Relaxed surfaces of Y2W3O12 (Pbcn)

Miller indices refer to the conventional cell with roughly a = 14.0 Å, b = 10.0 Å, c = 10.1 Å. A slab's termination, or an adsorbate's site, needn't be the most stable one. Unless it was free, the lattice is the bulk crystal's, which may come from another functional.

A (100) slab (48 O, 12 W and 8 Y atoms), relaxed in r2SCAN:
68
Lattice="10.0505 0 0 0 10.1587 0 0 0 28.958" pbc="T T F"
O 8.225 4.739 7.656
O 1.825 9.818 7.656
O 8.636 2.105 8.713
O 1.414 7.184 8.713
O 0.74 4.154 8.828
O 9.31 9.233 8.828
W 9.009 3.86 8.897
W 1.042 8.939 8.897
Y 7.665 0.32 9.489
Y 2.386 5.399 9.489
O 5.816 1.606 9.725
O 4.234 6.685 9.725
O 3.785 3.686 9.825
O 6.266 8.765 9.825
O 8.384 4.423 10.485
O 1.666 9.502 10.485
W 4.767 2.56 10.789
W 5.283 7.639 10.789
O 8.229 0.58 11.568
O 1.822 5.66 11.568
O 3.704 1.473 11.701
O 6.347 6.552 11.701
O 5.783 3.47 11.928
O 4.267 8.549 11.928
Y 7.533 4.805 12.477
Y 2.517 9.885 12.477
O 0.683 0.973 12.967
O 9.367 6.053 12.967
W 8.98 1.204 13.065
W 1.07 6.283 13.065
O 8.597 2.927 13.23
O 1.454 8.006 13.23
O 8.344 0.298 14.445
O 1.706 5.377 14.445
O 3.319 0.298 14.513
O 6.731 5.377 14.513
O 3.572 2.927 15.728
O 6.479 8.006 15.728
W 3.955 1.204 15.893
W 6.095 6.283 15.893
O 5.709 0.973 15.991
O 4.342 6.053 15.991
Y 2.508 4.805 16.481
Y 7.542 9.885 16.481
O 0.758 3.47 17.03
O 9.292 8.549 17.03
O 8.729 1.473 17.257
O 1.322 6.552 17.257
O 3.203 0.58 17.39
O 6.847 5.66 17.39
W 9.793 2.56 18.169
W 0.258 7.639 18.169
O 3.359 4.423 18.473
O 6.692 9.502 18.473
O 8.81 3.686 19.133
O 1.241 8.765 19.133
O 0.791 1.606 19.233
O 9.259 6.685 19.233
Y 2.64 0.32 19.469
Y 7.411 5.399 19.469
W 3.984 3.86 20.061
O 5.766 4.154 20.13
W 6.067 8.939 20.061
O 4.285 9.233 20.13
O 3.611 2.105 20.245
O 6.44 7.184 20.245
O 3.2 4.739 21.302
O 6.85 9.818 21.302
